Relaxed point defects in BaLu2O4 (Pnma)

Each is one defect in a periodic cell, named by the atoms that it adds and removes. Nearby atoms may have rearranged, and its site needn't be the most stable one. Unless it was free, the lattice is the bulk crystal's, which may come from another functional.

Ba in place of one O atom (Ba13Lu24O47, charge +3, atomic moments summing to 0.6 μB), loosely relaxed in r2SCAN:
84
Lattice="0 -10.1355 0 -10.2987 0 0 0 0 -11.9304" pbc="T T T"
O -9.184 -7.585 -11.706
O -9.171 -4.223 -11.722
O -9.185 -0.861 -11.706
O -5.812 -4.223 -11.091
O -5.818 -7.586 -10.967
O -5.818 -0.86 -10.967
Lu -0.855 -7.576 -10.651
Lu -4.305 -5.873 -10.679
Lu -4.304 -2.573 -10.68
Lu -0.855 -0.87 -10.651
Lu -4.374 -9.291 -10.598
Lu -0.802 -4.223 -10.607
Ba -7.779 -9.291 -10.192
Ba -7.758 -5.886 -10.233
Ba -7.758 -2.56 -10.233
O -2.937 -4.223 -10.068
O -3.015 -7.601 -9.994
O -3.015 -0.845 -9.994
O -0.28 -9.291 -9.413
O -0.191 -5.928 -9.312
O -0.191 -2.518 -9.312
O -5.228 -5.711 -8.662
O -5.226 -2.737 -8.663
O -5.432 -9.29 -8.49
O -8.088 -7.616 -7.876
O -8.086 -0.832 -7.878
O -8.124 -4.223 -7.823
Ba -2.741 -9.29 -7.733
Ba -2.547 -5.889 -7.741
Ba -2.546 -2.556 -7.74
Lu -5.817 -7.307 -7.602
Lu -5.814 -1.139 -7.605
Lu -9.838 -9.289 -7.472
Lu -9.498 -5.904 -7.294
Lu -9.498 -2.541 -7.294
Lu -5.973 -4.223 -7.214
O -0.747 -7.617 -6.855
O -0.664 -4.223 -6.863
O -0.746 -0.828 -6.856
O -4.218 -7.721 -6.179
O -4.012 -4.224 -6.154
O -4.216 -0.725 -6.179
Ba -7.224 -9.294 -6.131
O -6.354 -5.979 -5.866
O -6.354 -2.466 -5.867
O -9.469 -9.29 -5.123
O -9.572 -5.92 -5.091
O -9.572 -2.526 -5.092
Lu -4.38 -5.922 -4.694
Lu -0.768 -4.222 -4.677
Lu -4.381 -2.524 -4.694
Lu -0.679 -0.862 -4.65
Lu -0.681 -7.583 -4.649
Lu -4.196 -9.291 -4.526
O -2.177 -5.951 -4.23
Ba -7.726 -4.223 -4.227
O -2.177 -2.494 -4.232
O -2.11 -9.29 -4.131
Ba -7.696 -7.415 -3.746
Ba -7.696 -1.031 -3.746
O -5.034 -4.223 -3.431
O -4.945 -7.602 -3.34
O -4.945 -0.844 -3.34
O -10.098 -7.599 -2.58
O -10.125 -4.223 -2.616
O -10.098 -0.847 -2.58
Ba -2.512 -7.593 -1.808
Ba -2.547 -4.223 -1.844
Ba -2.511 -0.854 -1.809
O -7.307 -9.291 -1.672
O -7.323 -5.907 -1.69
O -7.323 -2.538 -1.689
Lu -5.894 -4.223 -1.327
Lu -9.535 -9.291 -1.216
Lu -5.841 -7.61 -1.218
Lu -9.557 -5.887 -1.245
Lu -9.557 -2.559 -1.245
Lu -5.841 -0.838 -1.218
O -4.403 -5.918 -0.922
O -4.402 -2.529 -0.922
O -4.402 -9.291 -0.835
O -1.221 -9.291 -0.202
O -1.227 -5.896 -0.191
O -1.227 -2.55 -0.191

Ba in place of one O atom (Ba13Lu24O47, charge +1, atomic moments summing to 0.6 μB), loosely relaxed in r2SCAN:
84
Lattice="0 -10.1355 0 -10.2987 0 0 0 0 -11.9304" pbc="T T T"
O -9.172 -7.591 -11.716
O -9.169 -4.23 -11.726
O -9.175 -0.855 -11.716
O -5.816 -4.227 -11.066
O -5.832 -7.597 -10.984
O -5.826 -0.854 -10.979
Lu -0.85 -7.575 -10.677
Lu -4.34 -5.889 -10.654
Lu -4.328 -2.563 -10.664
Lu -0.85 -0.872 -10.674
Lu -4.393 -9.29 -10.598
Lu -0.8 -4.227 -10.629
Ba -7.761 -5.904 -10.197
Ba -7.758 -2.561 -10.219
Ba -7.788 -9.295 -10.146
O -2.953 -4.228 -10.092
O -3.01 -7.603 -10.036
O -3.01 -0.844 -10.032
O -0.291 -9.29 -9.441
O -0.203 -5.923 -9.332
O -0.206 -2.528 -9.332
O -5.258 -5.789 -8.611
O -5.238 -2.685 -8.633
O -5.394 -9.288 -8.462
O -8.076 -0.947 -8.017
O -8.109 -7.549 -7.945
Ba -2.561 -5.877 -7.765
O -8.121 -4.227 -7.83
Ba -2.551 -2.557 -7.759
Ba -2.757 -9.283 -7.742
Lu -9.939 -9.276 -7.464
Lu -5.824 -1.108 -7.505
Lu -5.837 -7.36 -7.437
Lu -9.505 -5.901 -7.294
Lu -9.497 -2.537 -7.299
Lu -5.968 -4.225 -7.213
O -0.782 -7.575 -6.868
O -0.675 -4.22 -6.871
O -0.768 -0.858 -6.871
Ba -7.493 -9.363 -6.155
O -4.041 -7.609 -6.185
O -3.979 -4.213 -6.159
O -4.08 -0.805 -6.191
O -6.312 -5.908 -5.809
O -6.319 -2.5 -5.83
O -9.671 -9.27 -5.099
O -9.582 -5.913 -5.102
O -9.582 -2.53 -5.103
Lu -4.335 -5.898 -4.679
Lu -0.741 -4.215 -4.678
Lu -4.344 -2.524 -4.686
Lu -4.287 -9.277 -4.578
Lu -0.709 -7.573 -4.638
Lu -0.703 -0.854 -4.646
O -2.162 -5.904 -4.154
Ba -7.708 -4.234 -4.168
O -2.165 -2.519 -4.17
O -2.149 -9.286 -4.112
Ba -7.612 -7.474 -3.86
Ba -7.652 -0.999 -3.813
O -4.982 -4.21 -3.389
O -4.893 -7.575 -3.317
O -4.905 -0.853 -3.325
O -10.095 -7.596 -2.584
O -10.105 -4.221 -2.609
O -10.097 -0.851 -2.583
Ba -2.522 -7.597 -1.812
Ba -2.532 -4.223 -1.829
Ba -2.522 -0.847 -1.819
O -7.293 -9.293 -1.67
O -7.304 -5.903 -1.707
O -7.306 -2.547 -1.683
Lu -9.521 -5.901 -1.265
Lu -5.884 -4.226 -1.312
Lu -9.53 -2.552 -1.256
Lu -9.513 -9.288 -1.245
Lu -5.857 -7.608 -1.234
Lu -5.853 -0.839 -1.231
O -4.401 -5.916 -0.892
O -4.4 -2.53 -0.899
O -4.402 -9.291 -0.832
O -1.205 -9.292 -0.225
O -1.204 -5.9 -0.212
O -1.209 -2.549 -0.208

Ba in place of one O atom (Ba13Lu24O47, charge -1, atomic moments summing to 0.7 μB), loosely relaxed in r2SCAN:
84
Lattice="0 -10.1355 0 -10.2987 0 0 0 0 -11.9304" pbc="T T T"
O -9.16 -7.599 -11.723
O -9.167 -4.217 -11.735
O -9.157 -0.848 -11.724
O -5.805 -4.216 -11.064
O -5.824 -7.594 -11.006
O -5.836 -0.841 -11.01
Lu -0.829 -7.582 -10.678
Lu -0.832 -0.869 -10.684
Lu -4.405 -9.288 -10.613
Lu -4.337 -5.889 -10.647
Lu -0.784 -4.224 -10.636
Lu -4.352 -2.544 -10.649
Ba -7.731 -5.886 -10.208
Ba -7.746 -2.541 -10.18
Ba -7.788 -9.279 -10.065
O -2.997 -7.605 -10.067
O -2.949 -4.215 -10.128
O -2.999 -0.838 -10.072
O -0.284 -9.295 -9.43
O -0.198 -5.922 -9.337
O -0.207 -2.528 -9.336
O -5.207 -5.796 -8.603
O -5.256 -2.628 -8.61
O -5.337 -9.295 -8.48
O -7.971 -7.383 -8.079
O -8.073 -0.993 -8.045
Ba -2.773 -9.299 -7.752
Ba -2.545 -5.884 -7.768
O -8.116 -4.221 -7.824
Ba -2.576 -2.583 -7.781
Lu -10.053 -9.361 -7.387
Lu -5.801 -7.401 -7.389
Lu -5.839 -1.036 -7.365
Lu -9.471 -5.942 -7.289
Lu -9.497 -2.554 -7.279
Lu -5.948 -4.223 -7.231
O -0.794 -7.565 -6.872
O -0.673 -4.236 -6.874
O -0.834 -0.951 -6.848
Ba -7.641 -9.248 -6.231
O -3.945 -7.587 -6.171
O -3.939 -4.222 -6.152
O -3.97 -0.866 -6.179
O -6.279 -5.863 -5.795
O -6.29 -2.575 -5.797
O -9.598 -5.902 -5.091
O -9.602 -2.553 -5.086
O -9.839 -9.321 -5.044
Lu -4.327 -5.904 -4.676
Lu -0.739 -4.239 -4.677
Lu -4.33 -2.537 -4.675
Lu -4.361 -9.284 -4.611
Lu -0.745 -7.594 -4.637
Lu -0.762 -0.886 -4.616
Ba -7.689 -4.208 -4.159
O -2.198 -9.296 -4.063
O -2.168 -5.897 -4.106
O -2.179 -2.571 -4.091
Ba -7.62 -0.956 -3.95
Ba -7.607 -7.435 -3.915
O -4.962 -4.221 -3.365
O -4.886 -7.573 -3.308
O -4.901 -0.865 -3.316
O -10.122 -7.593 -2.575
O -10.107 -4.227 -2.598
O -10.13 -0.858 -2.566
Ba -2.535 -7.604 -1.821
Ba -2.53 -4.221 -1.816
Ba -2.547 -0.836 -1.811
O -7.294 -9.284 -1.727
O -7.302 -5.89 -1.691
O -7.303 -2.545 -1.726
Lu -9.497 -9.291 -1.269
Lu -5.869 -7.602 -1.263
Lu -9.514 -5.905 -1.274
Lu -5.878 -4.218 -1.313
Lu -9.51 -2.542 -1.276
Lu -5.883 -0.836 -1.268
O -4.404 -5.91 -0.89
O -4.41 -2.524 -0.89
O -4.415 -9.288 -0.847
O -1.191 -9.29 -0.224
O -1.191 -5.904 -0.208
O -1.191 -2.543 -0.212

Lu in place of one O atom (Ba12Lu25O47, charge +1), loosely relaxed in r2SCAN:
84
Lattice="0 -10.1355 0 -10.2987 0 0 0 0 -11.9304" pbc="T T T"
O -9.135 -7.595 -11.719
O -9.11 -4.224 -11.71
O -9.135 -0.853 -11.719
O -5.834 -7.601 -11.009
O -5.835 -4.223 -11.047
O -5.833 -0.845 -11.01
Lu -0.835 -7.571 -10.708
Lu -0.835 -0.877 -10.708
Lu -4.375 -9.291 -10.622
Lu -4.347 -5.894 -10.639
Lu -0.76 -4.224 -10.626
Lu -4.348 -2.553 -10.639
Ba -7.746 -9.292 -10.153
Ba -7.739 -5.91 -10.166
Ba -7.741 -2.538 -10.165
O -2.989 -7.598 -10.064
O -2.936 -4.223 -10.099
O -2.99 -0.848 -10.066
O -0.273 -9.292 -9.484
O -0.147 -5.946 -9.326
O -0.146 -2.502 -9.326
O -5.276 -5.843 -8.596
O -5.28 -2.603 -8.597
O -5.35 -9.292 -8.511
Ba -2.757 -9.292 -7.758
Ba -2.546 -5.884 -7.775
O -8.11 -4.225 -7.818
Ba -2.549 -2.564 -7.775
O -8.12 -7.775 -7.71
O -8.124 -0.669 -7.705
Lu -9.968 -9.298 -7.531
Lu -5.793 -7.457 -7.341
Lu -9.489 -5.916 -7.251
Lu -9.49 -2.537 -7.25
Lu -5.796 -0.99 -7.338
Lu -5.93 -4.223 -7.228
O -0.769 -7.585 -6.864
O -0.639 -4.224 -6.867
O -0.774 -0.868 -6.863
O -3.968 -7.594 -6.188
O -3.934 -4.224 -6.167
O -3.97 -0.852 -6.187
Lu -7.767 -9.287 -6.062
O -6.28 -5.9 -5.802
O -6.28 -2.549 -5.801
O -9.608 -9.294 -5.098
O -9.585 -5.915 -5.091
O -9.584 -2.532 -5.091
Lu -4.312 -5.901 -4.676
Lu -0.722 -4.224 -4.653
Lu -4.313 -2.547 -4.675
Lu -4.356 -9.291 -4.632
Lu -0.727 -7.581 -4.636
Lu -0.728 -0.869 -4.634
Ba -7.669 -4.224 -4.156
O -2.148 -9.292 -4.143
O -2.138 -5.913 -4.137
O -2.139 -2.535 -4.135
Ba -7.604 -7.445 -3.911
Ba -7.603 -0.999 -3.916
O -4.937 -4.223 -3.371
O -4.89 -7.585 -3.34
O -4.889 -0.861 -3.34
O -10.086 -7.599 -2.595
O -10.085 -4.224 -2.6
O -10.086 -0.849 -2.594
Ba -2.523 -7.603 -1.829
Ba -2.515 -4.224 -1.805
Ba -2.524 -0.845 -1.828
O -7.276 -9.292 -1.72
O -7.28 -5.898 -1.74
O -7.28 -2.547 -1.741
Lu -9.482 -9.292 -1.274
Lu -5.852 -7.606 -1.267
Lu -9.484 -5.903 -1.278
Lu -5.863 -4.224 -1.307
Lu -9.484 -2.545 -1.279
Lu -5.853 -0.841 -1.268
O -4.396 -9.291 -0.857
O -4.391 -5.916 -0.881
O -4.392 -2.532 -0.881
O -1.179 -9.292 -0.247
O -1.161 -5.89 -0.21
O -1.161 -2.559 -0.21

Lu in place of one O atom (Ba12Lu25O47, charge +3), loosely relaxed in r2SCAN:
84
Lattice="0 -10.1355 0 -10.2987 0 0 0 0 -11.9304" pbc="T T T"
O -9.035 -7.817 -11.828
O -9.063 -4.226 -11.753
O -9.035 -0.635 -11.824
O -6.073 -7.769 -11.2
O -6.071 -0.683 -11.203
O -5.874 -4.225 -11.062
Lu -4.437 -9.293 -10.687
Lu -0.8 -7.619 -10.669
Lu -0.74 -4.227 -10.67
Lu -0.799 -0.833 -10.668
Lu -4.39 -5.886 -10.607
Lu -4.388 -2.566 -10.608
O -3.014 -7.606 -10.213
Ba -7.75 -5.939 -10.171
O -2.993 -4.226 -10.169
Ba -7.748 -2.509 -10.168
O -3.014 -0.845 -10.212
O -0.139 -5.957 -9.379
O -0.14 -2.496 -9.378
Ba -7.846 -9.292 -9.338
O -0.237 -9.293 -9.315
O -5.328 -9.294 -8.577
O -5.361 -5.951 -8.626
O -5.358 -2.501 -8.626
Ba -2.649 -9.292 -7.866
Ba -2.574 -5.911 -7.807
O -8.133 -4.226 -7.834
Ba -2.573 -2.543 -7.807
O -8.142 -7.605 -7.539
O -8.143 -0.849 -7.545
Lu -9.544 -5.896 -7.283
Lu -5.949 -4.226 -7.306
Lu -9.544 -2.556 -7.282
Lu -5.862 -7.572 -7.191
Lu -5.866 -0.881 -7.193
Lu -9.732 -9.295 -7.086
O -0.718 -4.226 -6.874
O -0.764 -7.597 -6.846
O -0.765 -0.855 -6.845
O -3.901 -7.594 -6.198
O -3.947 -4.226 -6.247
O -3.902 -0.859 -6.199
O -6.241 -9.294 -5.761
O -6.267 -5.886 -5.794
O -6.268 -2.566 -5.794
O -9.598 -5.917 -5.095
O -9.597 -2.536 -5.095
O -9.668 -9.294 -4.971
Lu -4.276 -9.294 -4.715
Lu -0.841 -7.555 -4.664
Lu -4.296 -5.867 -4.73
Lu -0.719 -4.226 -4.669
Lu -4.296 -2.586 -4.731
Lu -0.839 -0.899 -4.663
Ba -7.712 -7.596 -4.285
Ba -7.712 -0.857 -4.282
Ba -7.654 -4.226 -4.211
O -2.162 -5.873 -4.109
O -2.162 -2.58 -4.109
O -2.146 -9.294 -4.024
O -4.879 -7.574 -3.47
O -4.88 -0.879 -3.471
O -4.922 -4.226 -3.364
O -10.207 -7.497 -2.642
O -10.046 -4.226 -2.604
O -10.204 -0.955 -2.641
O -7.263 -5.916 -1.896
O -7.262 -2.536 -1.895
Ba -2.54 -7.56 -1.808
Ba -2.486 -4.226 -1.814
Ba -2.54 -0.893 -1.807
Lu -9.878 -9.293 -1.583
Lu -5.711 -7.429 -1.543
Lu -5.708 -1.024 -1.543
Lu -9.448 -5.9 -1.34
Lu -5.908 -4.227 -1.329
Lu -9.448 -2.553 -1.341
O -4.52 -9.293 -0.981
O -4.413 -5.887 -0.875
O -4.411 -2.567 -0.876
O -1.244 -9.293 -0.266
O -1.073 -5.934 -0.213
O -1.072 -2.518 -0.213
Lu -7.452 -9.294 -0.134

Lu in place of one O atom (Ba12Lu25O47, charge +5), relaxed in r2SCAN:
84
Lattice="0 -10.1355 0 -10.2987 0 0 0 0 -11.9304" pbc="T T T"
O -8.964 -7.804 -11.817
O -8.963 -0.646 -11.815
O -9.035 -4.228 -11.729
O -5.823 -7.867 -11.381
O -5.824 -0.583 -11.38
O -5.831 -4.227 -11.061
Lu -0.785 -7.609 -10.634
Lu -4.329 -5.874 -10.627
Lu -0.703 -4.227 -10.643
Lu -4.331 -2.569 -10.627
Lu -0.786 -0.844 -10.634
Lu -4.389 -9.291 -10.407
O -2.975 -7.613 -10.157
Ba -7.705 -5.949 -10.158
O -2.954 -4.222 -10.173
Ba -7.707 -2.526 -10.165
O -2.976 -0.836 -10.159
O -0.101 -5.96 -9.37
O -0.095 -2.49 -9.371
Ba -7.877 -9.322 -9.314
O -0.203 -9.294 -9.308
O -5.341 -5.977 -8.648
O -5.345 -2.473 -8.649
O -5.324 -9.295 -8.543
O -8.094 -4.225 -7.852
Ba -2.55 -5.907 -7.784
Ba -2.548 -2.545 -7.787
Ba -2.567 -9.294 -7.749
O -8.116 -7.623 -7.559
O -8.115 -0.831 -7.525
Lu -9.515 -5.892 -7.27
Lu -5.916 -4.227 -7.309
Lu -9.516 -2.558 -7.267
Lu -5.852 -7.557 -7.158
Lu -5.844 -0.899 -7.153
Lu -9.697 -9.289 -7.047
O -0.682 -4.226 -6.869
O -0.733 -7.594 -6.822
O -0.732 -0.855 -6.822
O -3.882 -7.587 -6.169
O -3.918 -4.226 -6.219
O -3.879 -0.865 -6.167
O -6.238 -5.888 -5.785
O -6.233 -2.566 -5.782
O -6.211 -9.292 -5.742
O -9.58 -5.918 -5.082
O -9.582 -2.535 -5.079
O -9.637 -9.291 -4.946
Lu -4.236 -9.293 -4.714
Lu -4.259 -5.865 -4.717
Lu -0.702 -4.227 -4.656
Lu -4.257 -2.588 -4.713
Lu -0.805 -7.551 -4.64
Lu -0.806 -0.899 -4.641
Ba -7.714 -7.596 -4.313
Ba -7.715 -0.855 -4.319
Ba -7.644 -4.227 -4.232
O -2.136 -5.881 -4.062
O -2.134 -2.571 -4.061
O -2.117 -9.294 -3.996
O -4.766 -7.61 -3.384
O -4.91 -4.227 -3.353
O -4.769 -0.841 -3.384
O -10.163 -7.52 -2.604
O -10.055 -4.227 -2.581
O -10.163 -0.933 -2.606
O -7.034 -9.292 -2.048
O -7.285 -5.867 -1.934
O -7.287 -2.585 -1.933
Ba -2.495 -7.523 -1.817
Ba -2.465 -4.225 -1.796
Ba -2.497 -0.929 -1.817
Lu -5.82 -7.294 -1.624
Lu -5.825 -1.154 -1.624
Lu -9.855 -9.294 -1.5
Lu -9.463 -5.886 -1.317
Lu -5.871 -4.226 -1.32
Lu -9.465 -2.567 -1.321
O -4.407 -5.887 -0.894
O -4.411 -2.562 -0.895
O -1.26 -9.294 -0.268
O -1.069 -5.946 -0.195
O -1.068 -2.505 -0.197
Lu -7.379 -9.289 -0.066

Lu in place of one O atom (Ba12Lu25O47, charge -1), loosely relaxed in r2SCAN:
84
Lattice="0 -10.1355 0 -10.2987 0 0 0 0 -11.9304" pbc="T T T"
O -9.04 -7.518 -11.692
O -9.081 -4.223 -11.739
O -9.027 -0.913 -11.715
O -5.826 -4.224 -11.003
O -5.765 -0.886 -10.956
O -5.753 -7.561 -10.947
Lu -0.75 -7.605 -10.672
Lu -0.762 -4.223 -10.658
Lu -0.747 -0.84 -10.679
Lu -4.343 -9.291 -10.619
Lu -4.345 -5.903 -10.594
Lu -4.347 -2.54 -10.596
O -2.915 -7.603 -10.075
Ba -7.693 -5.9 -10.126
Ba -7.693 -2.536 -10.128
O -2.914 -0.849 -10.08
Ba -7.606 -9.287 -9.951
O -2.923 -4.222 -10.049
O -0.115 -9.292 -9.351
O -0.135 -5.914 -9.356
O -0.131 -2.532 -9.362
O -5.263 -9.297 -8.515
O -5.273 -5.92 -8.531
O -5.275 -2.533 -8.533
Ba -2.582 -9.293 -7.803
Ba -2.573 -5.905 -7.787
O -8.084 -4.229 -7.822
Ba -2.572 -2.545 -7.788
O -8.072 -7.59 -7.746
O -8.072 -0.865 -7.75
Lu -9.511 -9.295 -7.293
Lu -9.499 -5.901 -7.327
Lu -5.9 -4.228 -7.252
Lu -9.498 -2.556 -7.33
Lu -5.881 -7.596 -7.209
Lu -5.883 -0.859 -7.21
O -0.678 -7.593 -6.945
O -0.684 -4.228 -6.89
O -0.676 -0.864 -6.95
O -3.941 -4.228 -6.176
O -3.9 -7.623 -6.125
O -3.898 -0.834 -6.124
O -6.264 -5.905 -5.767
O -6.266 -2.553 -5.769
O -6.248 -9.297 -5.725
O -9.589 -2.557 -5.153
O -9.66 -9.296 -5.085
O -9.584 -5.9 -5.148
Lu -0.785 -7.509 -4.81
Lu -0.797 -0.948 -4.814
Lu -4.325 -5.904 -4.68
Lu -0.716 -4.227 -4.679
Lu -4.329 -2.553 -4.681
Lu -4.344 -9.296 -4.614
Ba -7.693 -7.592 -4.194
O -2.148 -5.884 -4.17
Ba -7.659 -4.231 -4.173
O -2.156 -2.578 -4.18
Ba -7.704 -0.873 -4.212
O -2.034 -9.294 -4.042
O -4.941 -4.228 -3.352
O -4.9 -7.563 -3.34
O -4.905 -0.891 -3.34
O -10.102 -1.045 -2.754
O -10.064 -7.44 -2.732
O -10.054 -4.229 -2.632
Lu -0.608 -9.304 -2.27
Ba -2.704 -7.439 -1.795
O -7.294 -5.919 -1.823
Ba -2.512 -4.228 -1.833
O -7.298 -2.533 -1.835
Ba -2.715 -1.017 -1.794
Lu -9.465 -5.885 -1.291
Lu -5.89 -4.225 -1.29
Lu -9.467 -2.565 -1.297
Lu -5.888 -7.633 -1.234
Lu -5.907 -0.816 -1.245
Lu -8.62 -9.275 -0.897
O -4.427 -9.292 -0.864
O -4.457 -5.877 -0.84
O -4.466 -2.562 -0.841
O -1.152 -9.291 -0.201
O -1.128 -5.907 -0.202
O -1.125 -2.54 -0.2

Lu in place of one O atom (Ba12Lu25O47, charge +2, atomic moments summing to 0.6 μB), loosely relaxed in r2SCAN:
84
Lattice="0 -10.1355 0 -10.2987 0 0 0 0 -11.9304" pbc="T T T"
O -9.133 -7.597 -11.713
O -9.107 -4.224 -11.713
O -9.133 -0.851 -11.714
O -5.837 -7.603 -11.005
O -5.837 -4.223 -11.049
O -5.837 -0.843 -11.006
Lu -0.839 -7.571 -10.706
Lu -0.839 -0.877 -10.707
Lu -4.379 -9.291 -10.628
Lu -4.345 -5.893 -10.644
Lu -0.761 -4.224 -10.625
Lu -4.345 -2.554 -10.643
Ba -7.752 -9.292 -10.151
Ba -7.737 -5.907 -10.175
Ba -7.738 -2.541 -10.174
O -2.995 -7.601 -10.055
O -2.937 -4.223 -10.099
O -2.995 -0.846 -10.056
O -0.267 -9.292 -9.481
O -0.144 -5.948 -9.321
O -0.143 -2.5 -9.321
O -5.27 -5.832 -8.596
O -5.274 -2.614 -8.596
O -5.37 -9.292 -8.502
Ba -2.78 -9.291 -7.77
Ba -2.545 -5.878 -7.775
O -8.11 -4.225 -7.801
Ba -2.548 -2.57 -7.776
O -8.108 -7.755 -7.658
O -8.112 -0.689 -7.657
Lu -10.037 -9.295 -7.517
Lu -5.761 -7.438 -7.351
Lu -9.5 -5.899 -7.257
Lu -9.501 -2.552 -7.257
Lu -5.763 -1.008 -7.348
Lu -5.927 -4.224 -7.224
O -0.779 -7.579 -6.856
O -0.636 -4.224 -6.856
O -0.782 -0.872 -6.855
Lu -7.764 -9.289 -6.189
O -3.965 -7.594 -6.188
O -3.947 -4.224 -6.16
O -3.965 -0.854 -6.188
O -6.287 -5.921 -5.799
O -6.286 -2.529 -5.798
O -9.557 -9.294 -5.118
O -9.57 -5.927 -5.09
O -9.569 -2.521 -5.09
Lu -4.308 -5.902 -4.669
Lu -4.308 -2.547 -4.668
Lu -4.339 -9.292 -4.632
Lu -0.726 -7.579 -4.629
Lu -0.72 -4.224 -4.642
Lu -0.727 -0.87 -4.628
O -2.144 -9.292 -4.153
Ba -7.669 -4.223 -4.175
O -2.13 -5.914 -4.139
O -2.131 -2.534 -4.138
Ba -7.624 -7.437 -3.9
Ba -7.622 -1.006 -3.905
O -4.951 -4.224 -3.378
O -4.902 -7.595 -3.348
O -4.901 -0.853 -3.348
O -10.077 -7.602 -2.598
O -10.069 -4.224 -2.606
O -10.077 -0.845 -2.598
Ba -2.521 -7.603 -1.827
Ba -2.517 -4.224 -1.798
O -7.281 -2.535 -1.752
Ba -2.521 -0.845 -1.826
O -7.277 -9.291 -1.739
O -7.281 -5.912 -1.75
Lu -9.486 -9.292 -1.264
Lu -5.845 -7.609 -1.261
Lu -9.488 -5.903 -1.273
Lu -5.868 -4.223 -1.31
Lu -9.488 -2.545 -1.274
Lu -5.846 -0.839 -1.261
O -4.395 -9.291 -0.858
O -4.396 -5.917 -0.886
O -4.396 -2.531 -0.886
O -1.182 -9.291 -0.243
O -1.161 -5.89 -0.208
O -1.161 -2.557 -0.208

Lu in place of one O atom (Ba12Lu25O47, charge +4, atomic moments summing to 0.4 μB), loosely relaxed in r2SCAN:
84
Lattice="0 -10.1355 0 -10.2987 0 0 0 0 -11.9304" pbc="T T T"
O -8.998 -7.798 -11.802
O -8.997 -0.653 -11.802
O -9.033 -4.227 -11.736
O -5.951 -7.814 -11.27
O -5.953 -0.636 -11.27
O -5.835 -4.226 -11.059
Lu -0.765 -7.617 -10.648
Lu -4.34 -5.882 -10.616
Lu -0.707 -4.227 -10.647
Lu -4.34 -2.568 -10.615
Lu -0.766 -0.836 -10.649
Lu -4.393 -9.293 -10.539
O -2.978 -7.612 -10.181
Ba -7.708 -5.943 -10.164
O -2.956 -4.225 -10.167
Ba -7.709 -2.518 -10.168
O -2.978 -0.84 -10.181
O -0.099 -5.958 -9.367
O -0.097 -2.493 -9.367
Ba -7.833 -9.306 -9.297
O -0.197 -9.295 -9.302
O -5.292 -9.295 -8.568
O -5.331 -5.964 -8.635
O -5.333 -2.487 -8.635
Ba -2.588 -9.293 -7.798
Ba -2.542 -5.91 -7.791
O -8.093 -4.226 -7.839
Ba -2.541 -2.542 -7.79
O -8.109 -7.618 -7.537
O -8.108 -0.834 -7.524
Lu -9.508 -5.895 -7.27
Lu -5.91 -4.227 -7.306
Lu -9.508 -2.556 -7.269
Lu -5.83 -7.561 -7.169
Lu -5.828 -0.893 -7.166
Lu -9.703 -9.292 -7.059
O -0.679 -4.226 -6.871
O -0.731 -7.593 -6.826
O -0.73 -0.857 -6.826
O -3.871 -7.589 -6.176
O -3.914 -4.225 -6.228
O -3.869 -0.863 -6.174
O -6.202 -9.293 -5.755
O -6.232 -5.886 -5.789
O -6.23 -2.567 -5.787
O -9.572 -5.914 -5.084
O -9.573 -2.538 -5.083
O -9.635 -9.293 -4.953
Lu -4.238 -9.293 -4.706
Lu -4.259 -5.865 -4.717
Lu -0.696 -4.227 -4.661
Lu -4.259 -2.587 -4.715
Lu -0.804 -7.553 -4.643
Lu -0.805 -0.899 -4.643
Ba -7.695 -7.593 -4.306
Ba -7.696 -0.859 -4.308
Ba -7.634 -4.226 -4.222
O -2.132 -5.875 -4.085
O -2.132 -2.577 -4.084
O -2.115 -9.293 -4.005
O -4.817 -7.589 -3.424
O -4.902 -4.226 -3.352
O -4.817 -0.862 -3.424
O -10.152 -7.511 -2.62
O -10.038 -4.226 -2.587
O -10.152 -0.942 -2.621
O -7.181 -9.293 -2.048
O -7.261 -5.906 -1.902
O -7.262 -2.546 -1.903
Ba -2.5 -7.544 -1.8
Ba -2.463 -4.227 -1.799
Ba -2.501 -0.907 -1.8
Lu -5.767 -7.369 -1.578
Lu -5.769 -1.083 -1.578
Lu -9.823 -9.295 -1.544
Lu -9.452 -5.89 -1.318
Lu -5.882 -4.226 -1.32
Lu -9.453 -2.562 -1.319
O -4.407 -5.895 -0.881
O -4.408 -2.556 -0.88
O -1.206 -9.294 -0.27
O -1.061 -5.936 -0.195
O -1.061 -2.516 -0.196
Lu -7.419 -9.291 -0.045
